Relaxed structures: Fm-3m Rh2P(111) on Fm-3m Cu(111)

4 cells of Rh2P(111) on 9 of Cu(111), with [01-1] along [10-1]; the film is strained by −2.6% and −2.6% in the plane and +3.7% along its normal. The learned potential PET-MAD placed the film on the substrate, for up to three pairs of terminations. DFT then relaxed up to 6 Å on each side of the interface, with the rest of the substrate held and the rest of the film rigid, and the same atoms of each slab alone.

The interface (54 Cu, 16 P and 32 Rh atoms), relaxed in r2SCAN+rVV10:
102
Lattice="7.5718 0 0 -3.7859 6.5574 0 0 0 38.4" pbc="T T F"
Cu 1.262 0.724 7.343
Cu 3.786 0.724 7.343
Cu 6.31 0.724 7.343
Cu 0.001 2.909 7.343
Cu 2.524 2.909 7.343
Cu 5.048 2.909 7.343
Cu -1.261 5.095 7.343
Cu 1.262 5.095 7.343
Cu 3.786 5.095 7.343
Cu 0 1.452 9.37
Cu 2.524 1.452 9.37
Cu 5.048 1.452 9.37
Cu -1.262 3.638 9.37
Cu 1.262 3.638 9.37
Cu 3.786 3.638 9.37
Cu -2.524 5.824 9.37
Cu 0 5.824 9.37
Cu 2.524 5.824 9.37
Cu 0.005 0.002 11.403
Cu 2.529 0.002 11.403
Cu 5.053 0.002 11.403
Cu -1.257 2.188 11.403
Cu 1.267 2.188 11.403
Cu 3.791 2.188 11.403
Cu -2.519 4.374 11.403
Cu 0.005 4.374 11.403
Cu 2.529 4.374 11.403
Cu 1.271 0.747 13.447
Cu 5.058 2.902 13.442
Cu -1.243 5.1 13.434
Cu 3.786 5.101 13.421
Cu 3.794 0.729 13.482
Cu 6.317 0.734 13.468
Cu 0.016 2.91 13.46
Cu 2.518 2.906 13.455
Cu 1.265 5.093 13.465
Cu 3.769 3.625 15.424
Cu -2.515 5.853 15.398
Cu -1.232 3.628 15.461
Cu 0.02 5.821 15.537
Cu 2.513 5.83 15.488
Cu 5.059 1.448 15.559
Cu 0.014 1.482 15.555
Cu 2.515 1.473 15.563
Cu 1.255 3.623 15.574
Cu -2.538 4.394 17.3
Cu -3.754 6.516 17.436
Cu 2.576 4.368 17.485
Cu -1.293 6.514 17.498
Cu -1.272 2.229 17.623
Cu 3.808 2.239 17.574
Cu -0.051 4.363 17.614
Cu 1.29 6.536 17.713
Cu 1.281 2.142 17.876
Rh 3.377 0.84 19.68
Rh -0.48 0.851 19.684
Rh -2.302 4.081 19.676
Rh 1.443 4.155 19.695
P 1.449 1.941 20.493
P 3.354 5.213 20.55
P 5.239 1.938 20.577
P -0.444 5.213 20.559
Rh 3.338 3.033 21.346
Rh -2.338 6.312 21.325
Rh -0.427 3.026 21.374
Rh 1.454 6.307 21.371
Rh 1.457 1.929 22.986
Rh 5.233 1.942 22.996
Rh -0.45 5.221 22.992
Rh 3.352 5.216 22.991
P -0.438 3.03 23.825
P 3.342 3.03 23.825
P -2.335 6.311 23.826
P 1.452 6.308 23.827
Rh -0.442 0.846 24.655
Rh 3.345 0.845 24.658
Rh -2.334 4.123 24.659
Rh 1.45 4.123 24.652
Rh -0.444 3.032 26.285
Rh 3.342 3.032 26.285
Rh -2.337 6.31 26.285
Rh 1.449 6.31 26.285
P -0.444 0.847 27.107
P 3.342 0.847 27.107
P -2.337 4.126 27.107
P 1.449 4.126 27.107
Rh 1.45 1.939 27.937
Rh 5.236 1.939 27.937
Rh -0.443 5.218 27.937
Rh 3.343 5.218 27.937
Rh -0.442 0.848 29.539
Rh 3.344 0.848 29.539
Rh -2.335 4.127 29.539
Rh 1.451 4.127 29.539
P 1.452 1.941 30.38
P 5.238 1.941 30.38
P -0.441 5.22 30.38
P 3.345 5.22 30.38
Rh -0.44 3.034 31.171
Rh 3.346 3.034 31.171
Rh -2.333 6.313 31.171
Rh 1.453 6.313 31.171

The strained slab of Fm-3m Rh2P(111) alone (16 P and 32 Rh atoms), relaxed in r2SCAN+rVV10:
48
Lattice="7.5718 0 0 -3.7859 6.5574 0 0 0 25.6" pbc="T T F"
Rh -0.437 0.837 7.068
Rh 3.349 0.837 7.068
Rh -2.33 4.116 7.068
Rh 1.456 4.116 7.068
P 1.456 1.93 7.867
P 5.242 1.93 7.867
P -0.437 5.209 7.867
P 3.349 5.209 7.867
Rh -0.438 3.024 8.693
Rh 3.348 3.024 8.693
Rh -2.331 6.302 8.693
Rh 1.455 6.302 8.693
Rh 1.455 1.931 10.319
Rh 5.241 1.931 10.319
Rh -0.438 5.209 10.319
Rh 3.348 5.209 10.319
P -0.438 3.023 11.151
P 3.348 3.023 11.151
P -2.331 6.302 11.151
P 1.455 6.302 11.151
Rh -0.438 0.838 11.98
Rh 3.348 0.838 11.98
Rh -2.331 4.116 11.98
Rh 1.455 4.116 11.98
Rh -0.441 3.025 13.609
Rh 3.345 3.025 13.609
Rh -2.334 6.304 13.609
Rh 1.452 6.304 13.609
P -0.442 0.841 14.431
P 3.344 0.841 14.431
P -2.335 4.119 14.431
P 1.451 4.119 14.431
Rh 1.452 1.933 15.261
Rh 5.238 1.933 15.261
Rh -0.441 5.212 15.261
Rh 3.345 5.212 15.261
Rh -0.439 0.842 16.863
Rh 3.347 0.842 16.863
Rh -2.332 4.121 16.863
Rh 1.454 4.121 16.863
P 1.454 1.935 17.704
P 5.24 1.935 17.704
P -0.439 5.213 17.704
P 3.347 5.213 17.704
Rh -0.438 3.028 18.495
Rh 3.348 3.028 18.495
Rh -2.33 6.307 18.495
Rh 1.455 6.307 18.495
